Relaxed structures: Fm-3m Cu(110) on I4/mcm W5Si3(110)

4 cells of Cu(110) on 1 of W5Si3(110), with [1-10] along [001]; the film is strained by −2.4% and −5.0% in the plane and +4.5% along its normal. The learned potential PET-MAD placed the film on the substrate, for up to three pairs of terminations. DFT then relaxed up to 6 Å on each side of the interface, with the rest of the substrate held and the rest of the film rigid, and the same atoms of each slab alone.

The interface (Cu40Si12W20), relaxed in r2SCAN+rVV10:
72
Lattice="4.9253 0 0 2.4627 6.785 0 0 0 40.32" pbc="T T F"
Si 1.227 0.006 7.242
Si 3.688 0.001 7.247
Si 2.46 3.393 8.342
W 4.926 2.028 8.354
W 4.921 4.762 8.355
W 2.463 1.05 9.3
W 2.463 5.735 9.3
Si 4.926 1.096 10.685
W 3.695 3.393 10.73
W 6.156 3.393 10.731
Si 4.929 5.688 10.685
W 2.463 0.999 12.052
W 2.466 5.784 12.052
Si 2.463 3.393 12.97
W 4.925 2.029 13.082
W 4.925 4.756 13.082
Si 1.231 0 14.086
Si 3.694 0 14.086
W 2.464 2.023 15.095
W 2.461 4.762 15.095
Si 4.925 3.392 15.183
W 4.923 1.011 16.131
W 4.928 5.773 16.131
W 3.697 3.396 17.448
W 6.154 3.389 17.449
Si 2.461 1.097 17.468
Si 2.465 5.687 17.468
W 4.919 0.972 18.897
W 4.931 5.812 18.897
W 2.464 2.017 19.765
Si 4.925 3.392 19.759
W 2.461 4.765 19.766
Cu 3.694 6.784 21.112
Cu 6.157 6.784 21.114
Cu 1.238 3.389 21.701
Cu 3.688 3.387 21.701
Cu 2.461 1.508 22.687
Cu 4.925 1.53 22.734
Cu 4.925 5.248 22.73
Cu 2.464 5.271 22.684
Cu 3.697 3.389 24.083
Cu 6.154 3.39 24.083
Cu 3.694 6.78 24.165
Cu 6.157 6.78 24.164
Cu 2.464 1.713 25.405
Cu 4.927 1.709 25.413
Cu 2.462 5.064 25.406
Cu 4.924 5.068 25.414
Cu 1.23 3.389 26.733
Cu 3.695 3.388 26.733
Cu 3.694 6.781 26.731
Cu 6.157 6.781 26.731
Cu 2.463 1.692 28.047
Cu 4.925 1.692 28.047
Cu 2.463 5.085 28.047
Cu 4.925 5.085 28.047
Cu 1.232 3.389 29.342
Cu 3.695 3.389 29.342
Cu 3.695 6.781 29.342
Cu 6.157 6.781 29.342
Cu 2.465 1.692 30.636
Cu 4.928 1.692 30.636
Cu 2.465 5.085 30.636
Cu 4.928 5.085 30.636
Cu 1.234 3.387 31.966
Cu 3.696 3.387 31.966
Cu 3.696 6.78 31.966
Cu 6.159 6.78 31.966
Cu 2.465 1.691 33.194
Cu 4.928 1.691 33.194
Cu 2.465 5.084 33.194
Cu 4.928 5.084 33.194

The strained slab of Fm-3m Cu(110) alone (Cu40), relaxed in r2SCAN+rVV10:
40
Lattice="4.9253 0 0 2.4627 6.785 0 0 0 25.6" pbc="T T F"
Cu 1.229 3.387 6.932
Cu 3.692 3.387 6.932
Cu 3.692 6.779 6.932
Cu 6.154 6.779 6.932
Cu 2.46 1.69 8.165
Cu 4.923 1.69 8.165
Cu 2.46 5.083 8.165
Cu 4.923 5.083 8.165
Cu 1.229 3.387 9.51
Cu 3.691 3.387 9.51
Cu 3.691 6.779 9.51
Cu 6.154 6.779 9.51
Cu 2.46 1.69 10.81
Cu 4.922 1.69 10.81
Cu 2.46 5.083 10.81
Cu 4.922 5.083 10.81
Cu 3.691 3.387 12.138
Cu 6.153 3.387 12.138
Cu 3.691 6.779 12.138
Cu 6.153 6.779 12.138
Cu 2.459 1.69 13.449
Cu 4.922 1.69 13.449
Cu 2.459 5.083 13.449
Cu 4.922 5.083 13.449
Cu 3.691 3.387 14.744
Cu 6.154 3.387 14.744
Cu 3.691 6.779 14.744
Cu 6.154 6.779 14.744
Cu 2.462 1.69 16.038
Cu 4.925 1.69 16.038
Cu 2.462 5.083 16.038
Cu 4.925 5.083 16.038
Cu 1.23 3.386 17.367
Cu 3.693 3.386 17.367
Cu 3.693 6.778 17.367
Cu 6.156 6.778 17.367
Cu 2.462 1.69 18.596
Cu 4.925 1.69 18.596
Cu 2.462 5.082 18.596
Cu 4.925 5.082 18.596

The interface (Cu40Si12W20), relaxed in r2SCAN+rVV10:
72
Lattice="4.9253 0 0 2.4627 6.785 0 0 0 40.32" pbc="T T F"
Si 1.232 0.001 7
Si 2.467 3.392 7.947
W 4.955 2.014 8.054
W 4.89 4.77 8.056
W 2.559 1.022 8.938
W 2.37 5.763 8.939
Si 4.945 1.097 10.35
Si 4.91 5.69 10.349
W 1.239 3.382 10.361
W 3.691 3.404 10.365
W 2.462 1.002 11.691
W 2.466 5.783 11.691
Si 2.463 3.393 12.612
W 4.925 2.029 12.724
W 4.925 4.756 12.724
Si 1.231 0 13.728
Si 3.694 0 13.728
W 2.463 2.029 14.732
W 2.463 4.756 14.732
Si 4.926 3.396 14.825
W 4.926 1.03 15.777
W 4.924 5.767 15.777
Si 2.477 1.106 17.104
W 3.703 3.402 17.1
W 6.15 3.396 17.1
Si 2.446 5.696 17.087
W 4.881 5.819 18.549
W 4.972 0.97 18.555
W 2.445 2.017 19.411
Si 4.93 3.394 19.438
W 2.494 4.781 19.369
Si 6.162 6.753 20.579
Cu 4.997 1.874 21.288
Cu 4.813 4.859 21.317
Cu 2.481 1.643 21.875
Cu 2.388 4.953 21.855
Cu 3.701 3.336 23.031
Cu 6.101 3.284 23.042
Cu 3.659 6.696 22.957
Cu 6.128 6.69 23.002
Cu 4.893 1.585 24.284
Cu 4.899 5.027 24.285
Cu 2.434 1.608 24.362
Cu 2.435 5.002 24.362
Cu 3.674 3.305 25.632
Cu 6.12 3.308 25.635
Cu 3.665 6.699 25.632
Cu 6.129 6.699 25.638
Cu 4.9 1.607 26.941
Cu 4.894 5.006 26.94
Cu 2.434 1.614 26.956
Cu 2.436 5 26.957
Cu 1.203 3.307 28.267
Cu 3.666 3.307 28.267
Cu 3.666 6.699 28.267
Cu 6.129 6.699 28.267
Cu 2.435 1.61 29.562
Cu 4.898 1.61 29.562
Cu 2.435 5.003 29.562
Cu 4.898 5.003 29.562
Cu 1.206 3.306 30.856
Cu 3.669 3.306 30.856
Cu 3.668 6.699 30.856
Cu 6.131 6.699 30.856
Cu 2.437 1.609 32.185
Cu 4.9 1.609 32.185
Cu 2.437 5.002 32.185
Cu 4.9 5.002 32.185
Cu 1.206 3.305 33.414
Cu 3.669 3.305 33.414
Cu 3.669 6.698 33.414
Cu 6.131 6.698 33.414

The interface (Cu40Si12W20), relaxed in r2SCAN+rVV10:
72
Lattice="4.9253 0 0 2.4627 6.785 0 0 0 40.32" pbc="T T F"
Si 2.461 3.393 7.385
W 4.928 2.128 7.627
W 4.926 4.659 7.627
W 2.466 1.084 8.466
W 2.466 5.706 8.462
Si 4.925 1.072 9.846
W 1.244 3.391 9.831
W 3.686 3.394 9.829
Si 4.929 5.714 9.843
W 2.465 1.014 11.165
W 2.465 5.771 11.165
Si 2.462 3.392 12.11
W 4.926 2.033 12.204
W 4.926 4.754 12.203
Si 1.231 0 13.208
Si 3.694 0 13.208
W 2.463 2.029 14.213
W 2.463 4.756 14.213
Si 4.925 3.393 14.325
W 4.928 1.005 15.252
W 4.923 5.78 15.252
Si 2.466 1.098 16.597
W 3.699 3.395 16.577
W 6.152 3.39 16.577
Si 2.459 5.687 16.596
W 4.928 1.018 18.014
W 4.922 5.766 18.014
W 2.465 2.053 18.901
Si 4.926 3.391 18.916
W 2.46 4.73 18.898
Si 3.693 6.782 20.121
Si 6.156 6.782 20.114
Cu 4.923 1.996 20.878
Cu 4.92 4.783 20.881
Cu 2.463 1.72 21.438
Cu 2.454 5.053 21.437
Cu 3.716 3.386 22.645
Cu 6.128 3.386 22.645
Cu 3.692 6.777 22.608
Cu 6.155 6.781 22.609
Cu 4.923 1.678 23.918
Cu 4.924 5.095 23.917
Cu 2.46 1.695 23.969
Cu 2.461 5.077 23.969
Cu 3.692 6.778 25.246
Cu 6.154 6.778 25.243
Cu 3.7 3.388 25.26
Cu 6.147 3.386 25.26
Cu 2.46 1.69 26.577
Cu 4.922 1.683 26.563
Cu 2.461 5.082 26.577
Cu 4.925 5.089 26.564
Cu 1.229 3.386 27.89
Cu 3.692 3.386 27.89
Cu 3.692 6.779 27.89
Cu 6.154 6.779 27.89
Cu 2.461 1.69 29.185
Cu 4.924 1.69 29.185
Cu 2.461 5.083 29.185
Cu 4.924 5.083 29.185
Cu 1.232 3.386 30.478
Cu 3.694 3.386 30.478
Cu 3.694 6.779 30.478
Cu 6.157 6.779 30.478
Cu 2.463 1.689 31.808
Cu 4.925 1.689 31.808
Cu 2.463 5.081 31.808
Cu 4.925 5.081 31.808
Cu 1.232 3.385 33.036
Cu 3.694 3.385 33.036
Cu 3.694 6.778 33.036
Cu 6.157 6.778 33.036
